Relaxed surfaces of Zr3MnNbMoGe3 (Pmn21)

Miller indices refer to the conventional cell with roughly a = 3.8 Å, b = 7.3 Å, c = 11.5 Å. A slab's termination, or an adsorbate's site, needn't be the most stable one. Unless it was free, the lattice is the bulk crystal's, which may come from another functional.

A (010) slab (12 Ge, 4 Mn, 4 Mo, 4 Nb and 12 Zr atoms), relaxed in r2SCAN:
36
Lattice="3.7357 0 0 0 11.6679 0 0 0 27.7115" pbc="T T F"
Zr 1.868 10.676 7.73
Zr 1.868 2.902 7.809
Zr 1.868 6.836 7.809
Ge 0 0.988 8.108
Ge 0 4.836 8.111
Ge 0 8.765 8.229
Mo 0 6.741 10.065
Nb 0 10.797 10.098
Mo 1.868 1.049 10.167
Mn 0 2.854 10.246
Nb 1.868 4.812 10.176
Mn 1.868 8.737 10.198
Ge 1.868 6.806 12.045
Ge 1.868 2.908 12.125
Ge 1.868 10.718 12.066
Zr 0 8.753 12.746
Zr 0 0.986 12.846
Zr 0 4.855 12.831
Zr 1.868 6.82 14.865
Zr 1.868 10.689 14.881
Zr 1.868 2.919 14.966
Ge 0 4.883 15.645
Ge 0 8.741 15.586
Ge 0 0.972 15.667
Mn 0 2.902 17.513
Mo 0 6.883 17.544
Mn 1.868 8.688 17.466
Nb 0 10.645 17.536
Mo 1.868 0.907 17.647
Nb 1.868 4.963 17.614
Ge 1.868 2.931 19.483
Ge 1.868 6.822 19.604
Ge 1.868 10.669 19.6
Zr 0 1.001 19.903
Zr 0 8.736 19.903
Zr 0 4.843 19.982

A (113) slab (30 Ge, 10 Mn, 10 Mo, 10 Nb and 30 Zr atoms, net moment 2.9 μB), relaxed in r2SCAN with the first 24 atoms held:
90
Lattice="8.2818 0 0 -3.2266 15.3682 0 0 0 26.3658" pbc="T T F"
Ge 3.179 1.393 11.248
Ge 4.882 6.501 11.246
Ge -1.695 11.638 11.272
Ge 7.449 2.839 12.572
Ge 0.89 7.938 12.577
Ge 2.558 13.057 12.563
Zr 7.269 0.056 12.824
Zr 0.689 5.158 12.817
Zr 2.347 10.299 12.815
Mn 4.909 2.337 13.208
Mo 5.769 4.872 13.197
Nb 6.583 7.408 13.156
Mn -0.84 10.019 13.21
Mo -0.015 12.565 13.185
Nb 0.857 15.083 13.167
Zr 1.722 1.99 13.545
Zr 3.397 7.122 13.546
Zr 5.065 12.234 13.526
Ge 3.197 4.331 13.778
Ge 4.902 9.468 13.803
Ge -1.732 14.592 13.779
Ge 5.764 0.669 15.104
Ge -0.795 5.768 15.108
Ge 0.873 10.887 15.094
Ge 0.83 2.029 7.448
Ge 2.662 7.165 7.417
Ge 4.254 12.276 7.424
Zr 2.252 4.438 7.905
Zr 3.992 9.531 7.901
Zr -2.654 14.663 7.895
Mn 0.146 6.642 8.141
Nb 1.628 11.553 8.121
Nb -0.826 4.03 8.237
Mo 0.973 9.204 8.182
Mn 2.601 14.209 8.153
Mo 6.61 1.429 8.262
Ge 4.839 3.512 8.371
Zr 3.323 1.208 8.539
Ge -1.688 8.659 8.481
Ge -0.024 13.802 8.506
Zr 5.085 6.303 8.555
Zr -1.552 11.47 8.578
Ge 0.853 4.998 10.118
Ge 2.593 10.101 10.13
Ge 4.252 15.208 10.122
Zr 0.673 2.207 10.293
Zr 2.391 7.324 10.277
Zr 4.042 12.449 10.284
Nb 5.763 1.932 10.617
Mo -0.837 7.042 10.636
Nb -0.012 9.575 10.572
Mn 0.881 12.24 10.621
Mo 1.664 14.771 10.609
Mn 6.615 4.512 10.689
Zr 3.441 4.148 10.983
Zr 5.124 9.262 10.981
Zr -1.488 14.386 10.971
Zr 7.239 3.008 15.368
Zr 0.611 8.146 15.378
Zr 2.322 13.278 15.393
Nb 4.911 5.223 15.731
Mn 5.751 7.869 15.733
Mo -1.69 10.372 15.747
Nb -0.815 12.908 15.736
Mn 3.191 0.141 15.758
Mo 4.077 2.699 15.797
Zr 1.69 4.956 16.083
Zr 3.391 10.063 16.067
Zr 5.08 15.21 16.075
Ge 1.493 2.199 16.22
Ge 3.193 7.288 16.246
Ge 4.857 12.423 16.235
Zr 5.605 0.782 17.796
Ge 5.798 3.576 17.841
Zr -1.043 5.967 17.803
Zr 0.741 11.056 17.813
Ge -0.821 8.733 17.912
Ge 0.826 13.852 17.906
Mo 4.852 8.286 18.016
Mo 2.376 0.682 18.121
Nb 3.149 3.033 18.235
Nb 5.786 10.856 18.19
Mn 3.955 5.733 18.33
Mn -1.782 13.494 18.254
Zr 0.091 2.714 18.453
Zr 1.791 7.838 18.451
Zr 3.473 12.968 18.459
Ge 8.099 0.008 18.94
Ge 1.398 5.111 18.942
Ge 3.211 10.192 18.906

A (103) slab (24 Ge, 8 Mn, 8 Mo, 8 Nb and 24 Zr atoms), relaxed in r2SCAN with the first 36 atoms held:
72
Lattice="7.3914 0 0 0 16.1783 0 0 0 24.471" pbc="T T F"
Ge 1.899 2.436 10.213
Zr 4.761 2.428 10.205
Zr 2.66 5.115 10.196
Ge 5.47 5.113 10.194
Ge 1.941 7.819 10.203
Zr 4.75 7.826 10.21
Zr 2.63 10.517 10.205
Ge 5.493 10.526 10.213
Ge 1.922 13.202 10.194
Zr 4.731 13.204 10.196
Zr 2.641 15.916 10.21
Ge 5.45 15.908 10.203
Nb 7.376 6.506 11.532
Nb 0.016 14.596 11.532
Mn 7.388 1.166 11.583
Mo 0.016 3.843 11.564
Mn 0.003 9.255 11.583
Mo 7.375 11.932 11.564
Zr 2.66 2.527 12.89
Ge 5.47 2.525 12.888
Ge 1.941 5.231 12.897
Zr 4.75 5.239 12.905
Zr 2.63 7.929 12.899
Ge 5.493 7.938 12.907
Ge 1.922 10.615 12.888
Zr 4.731 10.616 12.89
Zr 2.641 13.328 12.905
Ge 5.45 13.32 12.897
Ge 1.899 16.027 12.907
Zr 4.761 16.019 12.899
Nb 7.376 3.919 14.227
Nb 0.016 12.008 14.227
Mo 0.016 1.255 14.258
Mn 0.003 6.667 14.277
Mo 7.375 9.344 14.258
Mn 7.388 14.757 14.277
Ge 5.48 2.354 7.426
Ge 1.944 5.1 7.436
Ge 5.483 7.714 7.427
Ge 1.911 10.443 7.426
Ge 5.447 13.189 7.435
Ge 1.908 15.804 7.427
Zr 4.729 5.039 7.636
Zr 2.662 13.128 7.636
Zr 2.656 2.361 7.658
Zr 2.693 7.768 7.652
Zr 4.735 10.451 7.658
Zr 4.698 15.857 7.652
Mn 0.016 3.741 8.684
Mn 7.376 11.831 8.684
Nb 0.016 0.957 8.768
Mo 0.012 6.418 8.833
Nb 7.376 9.046 8.768
Mo 7.38 14.507 8.833
Zr 4.772 2.636 15.505
Zr 2.553 5.37 15.521
Zr 4.843 8.012 15.499
Zr 2.619 10.726 15.505
Zr 4.838 13.459 15.521
Zr 2.549 16.102 15.499
Ge 2.012 2.651 15.718
Ge 5.379 10.74 15.719
Ge 5.323 5.296 15.827
Ge 2.068 13.385 15.826
Ge 2.152 8.062 15.897
Ge 5.239 16.151 15.897
Mo 7.383 6.81 16.604
Mo 0.009 14.903 16.603
Nb 7.335 1.337 16.773
Nb 0.056 9.427 16.771
Mn 0.001 4.143 16.965
Mn 7.39 12.234 16.964

A (021) slab (18 Ge, 6 Mn, 6 Mo, 6 Nb and 18 Zr atoms, net moment 0.9 μB), relaxed in r2SCAN with the first 24 atoms held:
54
Lattice="3.7357 0 0 0 24.4785 0 0 0 27.6728" pbc="T T F"
Mn 1.868 12.767 11.785
Ge 1.868 18.932 11.821
Zr 0 21.014 11.941
Zr 1.868 2.734 12.189
Ge 0 4.827 12.281
Mo 0 10.934 12.346
Nb 1.868 9.132 12.95
Ge 1.868 15.251 13.031
Zr 0 17.332 13.126
Zr 1.868 23.519 13.339
Ge 0 1.101 13.486
Mn 0 7.204 13.541
Mo 1.868 5.382 14.138
Ge 1.868 11.549 14.183
Zr 0 13.603 14.276
Zr 1.868 19.808 14.546
Ge 0 21.873 14.615
Nb 0 3.561 14.681
Mn 1.868 1.644 15.309
Ge 1.868 7.809 15.344
Zr 0 9.891 15.464
Zr 1.868 16.089 15.712
Ge 0 18.182 15.804
Mo 0 24.289 15.869
Ge 0 19.757 7.597
Zr 1.868 17.746 7.736
Ge 0 15.963 8.623
Zr 1.868 13.933 8.857
Mo 0 22.069 8.918
Nb 1.868 20.311 9.455
Ge 0 12.236 9.904
Mn 0 18.35 10.048
Zr 1.868 10.282 10.079
Mo 1.868 16.558 10.58
Ge 1.868 22.759 10.638
Zr 0 0.247 10.886
Ge 0 8.491 11.002
Nb 0 14.723 11.101
Zr 1.868 6.538 11.298
Zr 0 6.141 16.398
Nb 1.868 22.453 16.528
Ge 1.868 4.144 16.622
Zr 1.868 12.386 16.738
Ge 0 14.36 17.049
Mn 0 20.509 17.074
Zr 0 2.353 17.509
Mo 1.868 18.74 17.634
Ge 1.868 0.4 17.798
Nb 0 16.85 18.2
Mn 1.868 14.953 18.773
Zr 0 23.084 18.799
Ge 1.868 21.092 18.977
Zr 0 19.371 19.98
Ge 1.868 17.348 20.054
